Relaxed structures: amorphous SiO2/HfO2 with an oxide layer of 75% Cs and 25% Na

Each slab has the added oxide between SiO2 below and HfO2 above. Learned potentials melted, quenched and relaxed it. DFT then relaxed only its middle, for up to 12 steps.

A slab (Cs6Hf24Na2O100Si24), relaxed in r2SCAN:
156
Lattice="10.5 0 0 0 10.5 0 0 0 30" pbc="T T F"
O 7.251 0.693 5.307
O 0.292 7.362 5.338
O 4.544 0.043 5.391
O 9.718 9.804 5.423
O 3.735 7.748 5.532
O 1.915 9.595 5.463
O 5.562 2.706 5.781
O 0.119 4.393 5.756
Si 5.759 1.071 5.944
Si 0.486 8.895 5.908
Si 3.477 9.357 5.913
Si 8.717 0.44 6.039
O 9.642 1.796 6.038
O 4.323 5.068 6.038
Si 0.344 5.976 6.235
Si 3.5 6.407 6.494
Si 5.507 4.121 6.653
O 1.92 6.02 6.712
Si 10.071 3.192 6.75
O 6.832 5.11 6.785
O 9.479 6.137 7.164
O 5.866 0.78 7.541
O 8.721 3.647 7.515
O 0.529 8.757 7.542
O 3.595 9.379 7.542
O 8.28 10.356 7.511
Si 8.234 5.179 7.652
O 4.152 6.838 7.921
O 6.113 8.684 7.927
O 0.654 3.058 7.966
O 5.189 3.599 8.161
Si 6.819 10.139 8.194
Si 4.563 8.34 8.346
O 0.574 0.648 8.538
Si 0.458 9.596 8.914
O 7.962 5.601 9.184
Si 0.537 2.068 9.262
Si 5.41 3.772 9.725
O 9.518 9.518 9.747
O 6.806 10.329 9.77
O 4.351 8.486 9.917
O 1.501 8.956 9.883
O 5.392 5.37 10.088
O 9.688 2.264 10.191
Cs 1.929 6.197 10.218
O 1.724 2.406 10.324
O 6.71 3.003 10.368
O 4.199 3.185 10.616
Si 8.572 5.834 10.671
O 9.518 7.116 10.756
O 9.687 4.711 11.015
Si 9.516 8.691 11.128
Si 6.923 10.017 11.338
Si 9.616 3.189 11.539
Si 4.361 8.626 11.518
Si 5.696 5.849 11.611
O 7.322 5.858 11.729
O 7.989 8.879 11.731
Si 1.722 2.123 11.943
Si 6.978 2.355 11.866
O 5.431 9.771 11.923
O 7.515 0.858 11.974
O 5.072 7.251 12.026
O 1.765 0.562 12.168
Si 4.365 3.31 12.238
O 2.922 8.711 12.191
O 0.122 8.983 12.264
O 8.265 3.148 12.432
O 0.355 2.818 12.504
O 4.891 4.816 12.588
O 5.607 2.395 12.718
Si 1.598 9.547 12.739
O 2.915 2.888 12.763
O 1.63 9.53 14.308
Cs 5.875 7.359 15.157
Cs 8.876 0.608 15.606
O 4.403 10.002 15.731
Hf 2.551 9.471 16.144
O 2.389 7.562 16.438
O 6.408 1.486 16.781
O 4.417 5.596 16.839
O 1.347 0.29 16.971
Cs 10.453 6.336 17.187
Cs 2.775 3.154 17.312
Hf 5.514 10.461 17.39
O 6.897 9.077 17.581
O 9.67 9.171 17.766
Cs 6.66 4.069 18.019
Hf 3.623 6.881 17.968
O 3.64 9.178 18.098
Hf 0.244 0.111 18.682
O 9.752 1.889 18.817
O 2.237 5.997 19.048
Hf 8.206 8.739 19.085
O 5.262 6.878 19.21
O 5.05 0.613 19.292
O 2.068 1.33 19.456
O 8.767 6.847 19.489
O 1.317 9.319 19.832
Hf 3.106 10.085 19.828
O 9.098 10.269 20.08
O 8.354 3.814 20.534
O 6.769 9.023 20.626
Hf 9.079 1.905 20.673
O 0.724 3.946 20.82
O 3.334 3.885 20.826
Hf 2.075 5.486 20.977
Hf 5.472 7.4 21.028
Hf 2.055 2.414 21.128
Hf 8.994 5.591 21.079
O 4.262 9.076 21.093
Hf 5.694 0.15 21.16
O 7.218 1.404 21.548
Na 5.531 3.723 21.521
O 3.789 1.17 21.596
O 0.262 1.405 21.649
O 0.287 6.488 21.619
O 7.213 6.396 21.657
O 3.767 6.492 21.666
Na 0.007 9.177 21.694
O 2.037 5.134 23.286
O 5.536 5.132 23.284
O 9.033 5.134 23.287
O 2.038 10.385 23.283
O 5.535 10.381 23.285
O 9.034 10.384 23.282
O 2.037 2.411 23.479
O 5.535 2.408 23.479
O 9.035 2.41 23.478
O 2.035 7.659 23.477
O 5.535 7.656 23.479
O 9.035 7.659 23.478
Hf 0.285 1.296 23.766
Hf 3.785 1.294 23.77
Hf 7.285 1.294 23.769
Hf 0.284 6.545 23.77
Hf 3.784 6.543 23.767
Hf 7.284 6.543 23.77
Hf 2.037 3.879 24.87
Hf 5.536 3.878 24.868
Hf 9.036 3.879 24.869
Hf 2.036 9.129 24.866
Hf 5.536 9.127 24.868
Hf 9.036 9.129 24.866
O 0.285 5.173 25.243
O 3.786 5.17 25.241
O 7.283 5.17 25.242
O 0.284 10.422 25.235
O 3.785 10.42 25.242
O 7.286 10.42 25.241
O 0.285 2.731 25.294
O 3.785 2.729 25.297
O 7.286 2.729 25.295
O 0.285 7.982 25.294
O 3.784 7.979 25.292
O 7.285 7.979 25.295

A slab (Cs6Hf24Na2O100Si24), relaxed in r2SCAN:
156
Lattice="10.5 0 0 0 10.5 0 0 0 30" pbc="T T F"
O 6.674 5.241 5.295
O 9.338 4.465 5.436
O 5.724 2.921 5.539
O 8.583 6.984 5.524
O 5.652 0.36 5.669
O 0.932 2.723 5.812
O 3.814 4.537 5.75
O 0.122 8.522 5.767
O 7.84 9.416 5.763
Si 8.158 5.497 5.925
O 5.369 8.294 5.915
O 1.144 0.239 6.01
Si 5.435 4.437 5.994
O 3.397 1.702 6.102
O 3.029 6.829 6.131
Si 9.041 8.372 6.181
Si 5.002 1.686 6.285
Si 6.322 9.556 6.329
Si 0.051 3.935 6.389
Si 1.845 1.586 6.512
O 1.177 5.092 6.612
Si 1.333 9.261 6.613
Si 2.759 5.348 6.713
Si 4.019 7.942 6.747
O 2.973 9.179 6.656
O 5.596 4.886 7.556
O 8.157 5.403 7.552
O 5.412 1.902 7.83
O 9.838 3.473 7.784
O 8.956 8.503 7.803
O 6.14 9.698 7.947
O 1.737 1.59 8.132
O 4.577 7.365 8.184
O 0.969 8.95 8.17
O 3.217 5.222 8.296
Si 8.679 4.283 8.602
Si 4.744 5.787 8.609
Si 9.995 9.21 8.815
O 9.903 0.354 8.865
O 7.448 3.324 9.061
Si 6.174 2.236 9.225
Si 0.81 1.215 9.452
Si 6.127 10.002 9.493
O 6.921 0.894 9.753
O 9.409 5.101 9.754
O 4.56 10.213 9.882
O 5.27 5.652 10.121
O 4.792 2.301 10.213
O 6.832 8.764 10.238
O 2.196 0.725 10.275
O 9.933 8.624 10.294
Si 3.793 0.99 10.602
O 0.08 2.15 10.552
Cs 2.692 8.181 11.034
Si 9.187 5.305 11.334
O 7.582 5.431 11.513
Si 6.001 5.731 11.606
O 10.014 6.581 11.84
Si 9.858 8.215 11.893
Si 6.815 8.569 11.852
Si 0.291 2.762 12.096
O 9.83 4.09 12.107
O 5.86 7.273 12.133
O 3.843 0.626 12.171
O 1.793 3.05 12.421
O 8.307 8.413 12.412
O 6.172 9.894 12.448
O 5.317 4.737 12.654
O 0.456 8.827 12.806
Si 5 0.187 13.238
O 10.02 1.993 13.353
O 5.622 1.572 13.736
Cs 2.047 5.411 13.695
Hf 6.001 3.431 14.062
O 7.931 3.471 14.197
O 4.369 9.696 14.316
Si 9.277 2.663 14.688
Cs 1.96 1.3 14.905
Cs 9.396 9.255 15.445
O 8.967 1.467 15.732
O 10.14 3.616 15.705
O 5.163 3.876 15.704
Hf 4.605 9.861 16.34
O 4.535 1.263 16.406
O 6.616 9.654 16.476
O 2.617 9.476 16.74
Cs 7.03 6.086 16.985
Cs 1.033 6.151 17.337
O 7.225 3.106 17.379
Hf 9.159 2.639 17.509
Hf 5.327 2.714 17.493
O 4.862 9.128 18.308
O 9.237 4.517 18.419
Hf 7.029 9.964 18.388
O 8.66 0.734 18.489
O 8.255 8.332 18.509
O 4.343 4.095 18.563
Hf 2.57 9.634 18.713
O 6.029 1.297 18.938
O 3.366 0.938 18.951
O 0.099 2.37 18.986
O 2.863 7.686 19.173
O 0.796 9.958 19.492
O 1.407 4.734 19.855
O 6.33 6.688 19.851
Hf 9.901 0.726 20.121
Hf 4.69 7.833 20.125
Hf 10.02 4.181 20.179
Hf 3.276 4.314 20.185
Hf 4.729 0.767 20.345
O 6.351 9.305 20.297
Hf 7.937 7.797 20.357
Na 6.64 4.587 20.694
Na 1.167 7.736 20.748
O 9.005 6.031 20.816
O 3.7 9.56 20.844
O 3.888 2.549 20.922
O 9.008 2.562 20.911
O 3.874 6.03 20.904
O 8.953 9.556 20.903
O 5.114 0.788 22.512
O 10.365 0.796 22.517
O 5.108 4.291 22.508
O 10.359 4.305 22.514
O 5.115 7.786 22.515
O 10.367 7.81 22.524
O 2.584 0.794 22.709
O 7.834 0.795 22.713
O 2.578 4.294 22.7
O 7.831 4.3 22.707
O 2.585 7.797 22.712
O 7.837 7.799 22.719
Hf 3.695 2.545 22.989
Hf 8.944 2.549 22.994
Hf 3.698 6.043 22.991
Hf 8.949 6.049 23.003
Hf 3.7 9.545 22.996
Hf 8.953 9.549 23.008
Hf 1.111 0.798 24.102
Hf 6.36 0.792 24.1
Hf 1.111 4.298 24.097
Hf 6.356 4.293 24.096
Hf 1.116 7.799 24.107
Hf 6.362 7.792 24.104
O 2.254 2.548 24.519
O 5.059 2.544 24.466
O 7.501 2.546 24.519
O 10.31 2.557 24.468
O 2.26 6.044 24.518
O 5.063 6.037 24.469
O 7.506 6.042 24.528
O 10.318 6.053 24.477
O 2.26 9.549 24.524
O 5.065 9.541 24.473
O 7.506 9.546 24.53
O 10.316 9.557 24.488

A slab (Cs6Hf24Na2O100Si24), relaxed in r2SCAN:
156
Lattice="10.5 0 0 0 10.5 0 0 0 30" pbc="T T F"
O 4.896 7.964 5.349
O 9.456 5.36 5.353
O 6.75 5.894 5.375
O 4.37 0.25 5.649
O 0.571 7.324 5.649
O 1.628 4.806 5.735
O 4.18 5.397 5.807
O 2.514 9.02 5.75
Si 5.356 6.507 5.968
O 6.089 2.103 6.116
O 3.513 2.834 6.094
Si 0.357 5.767 6.088
Si 4.083 9.208 6.073
O 0.042 10.028 6.103
Si 8.049 5.33 6.18
Si 1.043 8.726 6.31
Si 3.06 4.377 6.408
Si 4.574 1.642 6.467
O 7.927 3.803 6.688
O 8.487 1.21 6.885
Si 7.349 2.369 7.096
Si 9.803 0.37 7.307
O 8.207 6.273 7.5
O 5.62 6.753 7.551
O 0.142 5.611 7.709
O 4.476 9.098 7.654
O 1.114 8.47 7.902
O 0.369 1.413 8.012
O 2.906 4.525 8.031
O 4.504 1.344 8.072
O 9.441 9.755 8.436
Si 4.758 7.742 8.488
O 6.78 2.412 8.633
Si 9.351 6.058 8.614
O 3.315 7.041 8.654
Si 0.017 8.71 9.06
Si 5.404 1.826 9.296
Si 3.218 5.562 9.271
O 8.929 4.718 9.47
O 9.719 7.377 9.521
Si 0.57 1.072 9.669
O 5.528 7.831 9.922
O 4.655 5.38 10.046
O 4.396 2.804 10.096
O 0.616 9.921 10.056
O 9.698 1.88 10.183
O 5.729 0.584 10.292
O 1.998 1.572 10.296
Si 9.563 3.524 10.441
O 0.623 3.87 10.362
O 2.14 5.747 10.454
Si 5.232 6.564 11.01
Na 7.435 8.969 11.001
Si 3.199 2.329 11.108
Si 1.501 4.649 11.457
O 4.048 9.426 11.582
Si 4.979 0.209 11.714
O 6.623 6.294 11.731
O 2.668 3.615 11.908
O 8.928 3.735 11.895
O 4.144 6.955 12.115
O 4.013 1.425 12.189
O 0.599 5.067 12.698
O 6.259 10.459 12.678
Si 3.653 8.377 12.82
O 8.808 6.064 13.065
Si 9.552 4.63 13.159
Si 7.261 6.544 13.274
O 7.361 8.226 13.329
O 2.243 8.393 13.427
Si 6.315 9.352 13.934
O 4.823 8.734 13.972
O 9.444 3.906 14.492
O 6.493 5.904 14.473
Cs 6.607 2.844 14.612
Cs 10.455 9.279 14.999
O 6.818 10.117 15.231
Cs 3.59 6.227 15.62
Cs 3.276 10.228 16.274
Cs 9.792 5.958 16.381
O 1.616 7.887 16.89
O 4.935 3.464 16.969
Na 6.36 5.38 17
O 5.355 8.636 17.279
O 8.617 8.724 17.261
Hf 6.96 9.743 17.29
Cs 1.733 2.948 17.432
O 6.849 1.056 18.413
O 3.809 1.398 18.646
O 10.016 1.367 18.645
O 10.105 4.19 18.595
Hf 5.357 2.714 18.669
O 7.146 3.847 18.67
O 3.532 6.589 18.779
O 6.848 6.61 18.816
Hf 1.731 7.814 18.791
O 10.411 6.738 18.909
Hf 8.798 2.896 19.206
O 6.986 9.047 19.195
O 3.194 9.196 19.222
Hf 5.098 8.013 19.27
Hf 8.912 8.139 19.338
O 0.306 9.201 19.341
O 5.005 4.256 20.001
O 1.789 4.28 20.203
Hf 3.59 0.371 20.325
Hf 10.381 0.369 20.32
Hf 0.017 5.306 20.327
Hf 6.929 5.338 20.32
Hf 3.369 5.416 20.439
Hf 6.926 0.153 20.47
O 8.727 4.252 20.719
O 5.181 9.538 20.667
O 8.75 9.61 20.703
O 1.727 1.133 20.79
O 5.339 1.573 20.79
O 8.604 1.593 20.829
O 1.732 6.794 20.825
O 8.626 6.775 20.822
O 5.22 6.712 20.877
O 3.466 0.362 22.5
O 6.957 0.36 22.503
O 10.456 0.361 22.498
O 3.463 5.613 22.501
O 6.957 5.609 22.502
O 10.456 5.612 22.499
O 3.458 2.887 22.693
O 6.955 2.885 22.699
O 10.455 2.885 22.691
O 3.46 8.137 22.694
O 6.958 8.135 22.697
O 10.458 8.136 22.691
Hf 1.708 1.773 22.982
Hf 5.207 1.769 22.988
Hf 8.705 1.77 22.985
Hf 1.708 7.022 22.983
Hf 5.209 7.02 22.986
Hf 8.707 7.021 22.984
Hf 3.458 4.356 24.083
Hf 6.956 4.356 24.086
Hf 10.457 4.356 24.081
Hf 3.461 9.606 24.083
Hf 6.96 9.605 24.085
Hf 10.459 9.606 24.081
O 1.709 0.399 24.451
O 5.208 0.396 24.461
O 8.708 0.398 24.458
O 1.706 3.208 24.506
O 5.204 3.206 24.513
O 8.708 3.208 24.51
O 1.706 5.649 24.452
O 5.207 5.646 24.46
O 8.706 5.648 24.457
O 1.708 8.459 24.508
O 5.209 8.455 24.512
O 8.711 8.458 24.509

A slab (Cs6Hf24Na2O100Si24), relaxed in r2SCAN:
156
Lattice="10.5 0 0 0 10.5 0 0 0 30" pbc="T T F"
O 3.771 7.743 5.271
O 9.585 5.311 5.375
O 9.933 0.17 5.55
O 9.465 2.635 5.498
O 1.26 6.575 5.549
O 1.648 9.165 5.649
O 5.697 9.625 5.552
O 7.476 1.032 5.912
O 9.752 8.157 5.928
O 6.062 6.858 6.043
Si 2.315 7.725 5.968
Si 10.224 6.617 6.113
Si 5.131 8.196 6.059
O 4.958 1.707 6.249
Si 9.016 1.282 6.266
Si 9.757 3.975 6.303
Si 0.182 9.459 6.265
Si 6.038 0.501 6.375
O 5.662 4.224 6.617
O 0.708 3.971 7.02
Si 4.71 3.021 7.187
O 3.136 3.356 7.215
Si 5.891 5.716 7.217
O 8.655 4.036 7.492
O 2.402 7.455 7.578
O 4.741 8.423 7.629
O 9.818 6.382 7.685
O 0.458 9.829 7.841
O 6.136 0.165 7.935
O 9.345 1.273 7.887
Si 1.774 3.389 8.085
O 4.539 5.926 8.108
O 7.151 5.95 8.206
Si 8.667 5.42 8.326
Si 3.788 7.325 8.385
O 1.317 1.88 8.516
Si 0.189 0.711 8.675
O 5.104 2.772 8.731
O 1.974 4.313 9.371
Si 6.208 10.328 9.525
O 8.989 5.322 9.909
O 3.467 7.446 9.943
O 7.617 9.663 9.945
O 5.021 9.404 10.09
O 0.568 0.383 10.229
O 3.282 1.374 10.198
Si 4.713 2.158 10.172
O 5.99 1.177 10.419
O 9.306 7.848 10.736
Si 2.054 0.563 10.948
Si 1.576 4.709 10.884
O 0.765 6.096 10.9
Si 3.893 8.639 10.943
Si 9.651 6.289 11.113
Si 8.102 8.792 11.241
O 2.621 9.583 11.239
O 4.777 3.252 11.331
O 0.709 3.493 11.533
O 2.901 4.995 11.749
O 6.915 7.882 11.835
Cs 7.717 3.502 11.873
O 5.44 5.702 11.965
Si 4.363 4.514 12.301
O 1.831 1.275 12.376
O 4.392 8.081 12.366
O 8.6 9.794 12.418
O 9.223 5.888 12.57
O 9.775 1.641 12.691
Si 5.729 7.149 12.706
Si 0.715 2.424 12.8
Si 8.863 0.525 13.457
O 4.319 4.114 13.817
O 7.515 1.192 14.075
O 1.071 3.07 14.175
O 6.018 7.039 14.243
Cs 1.714 5.741 14.272
Cs 4.235 1.287 14.445
Cs 8.63 7.58 14.737
O 9.569 0.006 14.823
Cs 6.282 4.543 15.784
Hf 8.246 1.213 16.089
O 8.857 2.945 16.201
Cs 1.275 9.471 16.244
Na 0.615 2.702 16.266
O 2.39 1.403 16.916
O 6.441 1.149 17.035
O 9.421 0.382 17.583
Hf 2.718 1.482 18.738
O 4.392 6.627 18.714
O 4.416 2.862 18.831
Hf 5.946 1.313 18.895
O 0.794 2.628 18.943
O 4.244 0.243 18.972
O 7.922 5.198 18.984
O 0.879 5.315 19.007
O 7.974 7.707 18.989
O 0.785 7.792 18.956
O 7.972 2.27 19.174
Hf 9.814 1.236 19.258
Hf 9.627 6.347 19.435
Hf 6.286 6.485 19.413
Hf 2.512 6.565 19.433
O 1.346 0.112 19.536
O 6.681 10.288 19.965
Hf 7.887 3.706 20.523
Hf 0.909 3.817 20.548
O 9.527 10.156 20.523
Hf 4.382 3.685 20.645
O 6.014 4.935 20.592
O 2.783 5.025 20.633
Hf 0.788 9.039 20.555
Hf 7.883 8.975 20.591
Na 4.542 9.305 20.573
O 9.631 4.946 20.831
O 2.521 7.848 20.941
O 6.072 2.432 20.992
O 2.639 2.482 20.978
O 6.255 7.647 21.002
O 9.675 7.631 21.037
O 9.712 2.479 21.06
O 0.886 3.614 22.696
O 4.392 3.613 22.689
O 7.89 3.615 22.692
O 0.891 8.865 22.706
O 4.393 8.866 22.706
O 7.894 8.868 22.707
O 0.89 1.087 22.893
O 4.391 1.086 22.892
O 7.891 1.087 22.9
O 0.892 6.339 22.893
O 4.392 6.339 22.889
O 7.891 6.342 22.894
Hf 2.641 2.204 23.176
Hf 6.141 2.202 23.177
Hf 9.64 2.205 23.181
Hf 2.642 7.456 23.187
Hf 6.141 7.457 23.186
Hf 9.642 7.457 23.188
Hf 0.891 4.868 24.28
Hf 4.391 4.866 24.274
Hf 7.889 4.866 24.278
Hf 0.891 10.121 24.288
Hf 4.39 10.121 24.289
Hf 7.891 10.119 24.292
O 2.642 3.575 24.645
O 6.14 3.572 24.647
O 2.641 0.77 24.71
O 6.138 0.768 24.713
O 9.642 0.77 24.714
O 9.637 3.574 24.653
O 2.643 6.015 24.707
O 6.139 6.014 24.707
O 9.641 6.015 24.708
O 2.641 8.827 24.66
O 6.142 8.825 24.662
O 9.644 8.827 24.663

A slab (Cs6Hf24Na2O100Si24), relaxed in r2SCAN:
156
Lattice="10.5 0 0 0 10.5 0 0 0 30" pbc="T T F"
O 0.125 0.099 5.289
O 0.422 7.996 5.346
O 2.744 9.601 5.496
O 8.546 9.056 5.593
O 8.246 1.367 5.713
Si 1.164 9.407 5.754
O 7.656 3.997 5.897
O 8.871 6.288 5.856
Si 9.131 0.048 5.995
Si 9.46 7.758 6.076
O 4.395 0.877 6.445
O 6.388 6.367 6.433
O 4.925 8.612 6.51
Si 7.702 5.45 6.632
Si 7.792 2.586 6.703
Si 3.871 9.848 6.68
O 3.899 6.18 7.153
Si 5.206 7.167 7.193
O 3.931 3.467 7.257
O 6.352 2.299 7.356
O 1.158 9.436 7.366
Si 4.771 2.083 7.489
O 9.299 10.493 7.625
O 9.624 7.905 7.712
O 8.867 2.793 7.914
Si 3.706 4.853 8.089
O 7.91 5.144 8.238
Si 10.282 9.322 8.172
O 3.472 9.816 8.268
O 2.251 5.004 8.787
O 5.641 7.363 8.758
O 4.45 1.598 9.002
Si 8.786 3.986 9.025
O 10.211 4.66 9.313
O 4.765 4.959 9.341
Si 3.764 0.214 9.581
O 0.067 9.424 9.719
Si 1.18 4.763 9.976
Si 5.377 6.335 9.976
O 8.081 3.454 10.381
O 2.519 0.642 10.501
O 1.484 3.308 10.649
O 4.724 9.916 10.608
O 4.393 7.269 10.855
O 6.567 5.854 10.965
O 1.21 5.834 11.191
O 6.716 8.586 11.28
Si 10.308 9.5 11.292
Si 5.097 8.618 11.486
O 9.506 0.345 11.683
O 9.353 8.267 11.719
Cs 4.689 2.775 12.005
Si 8.32 3.239 11.978
Si 2.242 0.333 12.117
O 1.235 9.519 12.055
Si 0.968 3.065 12.173
O 9.884 3.348 12.295
Si 7.887 8.411 12.385
O 7.67 1.847 12.499
O 1.326 1.593 12.631
Si 6.779 5.769 12.584
O 7.533 4.373 12.829
Si 1.438 5.782 12.858
O 3.465 0.235 13.071
Si 8.662 0.639 13.071
O 1.733 4.14 13.12
O 2.884 6.503 13.095
O 4.814 8.343 13.064
O 7.61 7.021 13.177
O 5.35 5.715 13.344
O 7.834 9.722 13.34
Si 4.291 6.93 13.729
O 0.339 6.322 13.818
O 9.422 1.025 14.374
Cs 1.554 8.766 14.878
O 4.17 7.114 15.304
Cs 0.673 2.464 15.861
Cs 4.568 1.068 16.337
Cs 8.909 9.572 16.374
Cs 9.621 5.893 16.544
Hf 4.663 7.977 17.093
O 3.027 9.272 17.19
Na 4.469 4.886 17.261
O 6.158 9.247 17.265
O 6.025 6.475 17.473
O 0.487 8.022 18.467
O 0.605 0.705 18.645
O 0.457 3.855 18.618
O 3.612 7.191 18.591
O 3.153 3.855 18.741
O 8.325 0.723 18.826
O 5.814 4.024 18.819
O 8.295 4.164 18.805
O 5.842 0.829 18.916
O 3.103 0.853 18.886
Na 1.799 5.83 18.933
O 8.107 7.698 18.882
Hf 1.784 9.515 18.904
Hf 7.037 5.801 19.107
Hf 7.042 9.57 19.122
Hf 1.736 2.433 19.302
Hf 7.002 2.45 19.392
O 5.47 9.175 20.244
Hf 9.741 4.229 20.318
Hf 9.717 7.702 20.27
Hf 9.716 0.644 20.385
Hf 4.399 0.67 20.371
Hf 4.338 4.153 20.362
O 0.189 5.981 20.375
O 5.55 6.006 20.4
Hf 4.187 7.503 20.47
O 0.315 9.453 20.551
O 0.318 2.385 20.727
O 2.981 9.325 20.653
O 5.537 2.434 20.775
O 8.24 5.867 20.823
O 8.264 9.492 20.819
O 3.036 2.427 20.895
O 8.304 2.414 20.871
O 3.061 5.83 20.893
O 4.176 0.645 22.502
O 9.428 0.646 22.514
O 9.427 4.148 22.515
O 4.176 4.152 22.507
O 4.175 7.644 22.504
O 9.428 7.643 22.514
O 1.649 0.645 22.7
O 6.9 0.646 22.704
O 1.646 4.148 22.695
O 6.901 4.147 22.704
O 1.646 7.642 22.701
O 6.9 7.646 22.707
Hf 2.765 2.397 22.982
Hf 8.018 2.396 22.995
Hf 2.766 5.896 22.987
Hf 8.018 5.898 22.998
Hf 2.764 9.394 22.984
Hf 8.016 9.396 22.996
Hf 0.183 0.644 24.095
Hf 5.426 0.645 24.089
Hf 0.184 4.145 24.096
Hf 5.43 4.146 24.092
Hf 0.181 7.643 24.099
Hf 5.425 7.645 24.093
O 1.33 2.398 24.511
O 4.133 2.397 24.456
O 6.574 2.396 24.516
O 9.388 2.396 24.469
O 1.33 5.891 24.518
O 4.132 5.904 24.465
O 6.574 5.894 24.52
O 9.385 5.901 24.475
O 1.331 9.393 24.517
O 4.133 9.397 24.457
O 6.575 9.396 24.52
O 9.389 9.397 24.468

A slab (Cs6Hf24Na2O100Si24), relaxed in r2SCAN:
156
Lattice="10.5 0 0 0 10.5 0 0 0 30" pbc="T T F"
O 7.008 1.477 5.289
O 7.602 4.289 5.322
O 7.91 9.407 5.375
O 3.692 1.853 5.489
O 8.846 6.849 5.548
O 3.615 4.779 5.59
O 2.352 7.379 5.665
O 5.194 10.15 5.693
O 0.074 8.82 5.898
Si 6.789 10.482 5.934
O 2.514 9.981 5.991
Si 7.038 2.917 6.059
Si 9.007 8.393 6.1
Si 3.836 0.393 6.243
Si 3.943 3.288 6.244
Si 7.943 5.652 6.195
Si 2.973 6.073 6.412
Si 1.629 8.667 6.386
O 6.534 6.389 6.507
O 5.534 3.272 6.6
O 8.116 2.613 7.225
O 1.665 5.462 7.163
O 4.109 6.675 7.418
O 2.869 3.189 7.474
O 8.678 5.124 7.559
O 6.96 10.434 7.554
O 8.649 8.45 7.699
O 3.984 0.674 7.849
O 0.127 3.354 7.777
Si 5.672 6.67 7.838
Si 1.584 4.051 7.942
O 1.655 8.47 8.012
Si 9.042 3.619 8.073
O 6.181 8.06 8.534
Si 7.398 9.168 8.475
O 5.913 5.393 8.806
Si 3.624 0.469 9.429
O 2.022 0.096 9.505
O 1.841 4.364 9.528
Si 1.34 9.113 9.46
O 8.866 3.488 9.66
O 10.316 9.295 9.931
O 7.747 9.666 9.943
O 4.004 1.907 10.054
O 4.094 6.293 10.319
Si 5.523 5.52 10.377
O 1.945 7.989 10.436
O 4.308 9.841 10.399
Si 9.003 9.301 10.891
O 5.3 4.046 10.977
Si 1.776 4.319 11.132
Si 9.24 3.751 11.214
Si 2.96 7.015 11.188
O 6.563 6.355 11.268
Si 4.362 2.785 11.353
O 0.361 3.62 11.518
O 8.886 5.254 11.609
O 8.776 7.858 11.569
O 2.892 3.356 11.834
O 2.017 5.804 11.79
O 8.519 2.591 12.048
Si 3.943 9.596 12.029
O 9.199 10.48 11.966
Si 7.97 6.516 12.131
Na 1.129 1.381 12.198
O 3.7 7.946 12.283
O 5.128 2.018 12.51
O 2.663 10.383 12.498
O 5.295 9.909 12.893
Si 8.77 1.241 12.974
Si 5.671 0.876 13.573
O 7.311 0.928 13.608
O 7.785 6.527 13.682
Cs 0.741 8.421 13.749
O 10.006 1.45 13.925
Cs 4.884 5.71 14.347
O 5.016 1.038 14.985
Cs 9.518 4.072 15.571
Na 4.681 9.343 15.57
Cs 2.053 1.025 15.657
O 2.857 7.934 15.756
Cs 8.01 8.029 16.183
O 5.916 6.037 16.885
O 0.471 2.459 17.369
Hf 2.051 7.784 17.436
O 0.708 9.249 17.366
O 5.916 9.476 17.423
Cs 5.858 2.31 17.469
O 0.799 6.254 17.591
Hf 5.413 5.957 18.67
O 4.017 4.526 18.826
O 3.72 7.708 18.788
O 4.057 0.508 19.011
O 9.165 0.717 18.99
O 9.139 7.76 19.055
Hf 5.223 9.338 19.13
Hf 10.371 9.537 19.148
Hf 0.159 2.289 19.169
O 9.734 4.223 19.275
Hf 0.023 6.119 19.421
O 6.957 5.011 19.454
O 1.158 0.383 19.845
O 6.188 7.534 19.776
O 1.165 8.03 19.761
O 1.905 2.745 20.048
O 7.015 2.445 20.329
O 6.812 9.811 20.376
Hf 3.175 4.205 20.546
O 1.671 5.693 20.485
Hf 2.98 0.919 20.561
Hf 8.159 4.082 20.62
Hf 8.04 0.853 20.688
Hf 2.866 7.529 20.712
Hf 7.921 7.903 20.653
O 4.162 6.025 21.146
O 9.101 6.088 21.1
O 3.773 9.396 21.08
O 9.304 9.459 21.11
O 9.462 2.405 21.162
O 4.141 2.497 21.194
O 2.874 0.74 22.786
O 8.124 0.723 22.786
O 2.875 4.234 22.779
O 8.124 4.224 22.78
O 2.874 7.742 22.783
O 8.124 7.726 22.784
O 0.153 0.733 22.982
O 5.404 0.731 22.979
O 0.153 4.231 22.981
O 5.403 4.231 22.975
O 0.151 7.736 22.983
O 5.403 7.734 22.977
Hf 4.288 2.482 23.265
Hf 9.539 2.48 23.267
Hf 4.292 5.983 23.261
Hf 9.541 5.98 23.266
Hf 4.287 9.483 23.268
Hf 9.537 9.483 23.27
Hf 1.624 0.736 24.373
Hf 6.873 0.726 24.37
Hf 1.629 4.233 24.368
Hf 6.876 4.226 24.365
Hf 1.626 7.736 24.37
Hf 6.874 7.726 24.368
O 2.922 2.489 24.741
O 8.168 2.475 24.738
O 2.925 5.986 24.734
O 8.173 5.97 24.739
O 2.919 9.487 24.743
O 8.168 9.471 24.744
O 0.478 2.485 24.798
O 5.727 2.479 24.793
O 0.484 5.985 24.793
O 5.731 5.98 24.789
O 0.477 9.488 24.799
O 5.726 9.479 24.796
